Relaxed crystal structures

Y4Ge2N (I4/mmm), relaxed in r2SCAN:
{"group": "I4/mmm", "cell": {"a": 4.577, "c": 15.252}, "sites": [["Y", "4c", 0, 0.5, 0], ["Y", "4e", 0, 0, 0.1696], ["Ge", "4e", 0, 0, 0.3617], ["N", "2a", 0, 0, 0]]}

Tm2MgGe2 (P4/mbm), relaxed in r2SCAN:
{"group": "P4/mbm", "cell": {"a": 7.152, "c": 4.169}, "sites": [["Tm", "4g", 0.1774, 0.6774, 0], ["Mg", "2b", 0, 0, 0.5], ["Ge", "4h", 0.376, 0.876, 0.5]]}

BaAlGeF (P4/nmm), relaxed in r2SCAN:
{"group": "P4/nmm", "origin": 2, "cell": {"a": 4.227, "c": 9.894}, "sites": [["Ba", "2c", 0.25, 0.25, 0.3418], ["Al", "2a", 0.75, 0.25, 0], ["Ge", "2c", 0.25, 0.25, 0.8452], ["F", "2b", 0.75, 0.25, 0.5]]}
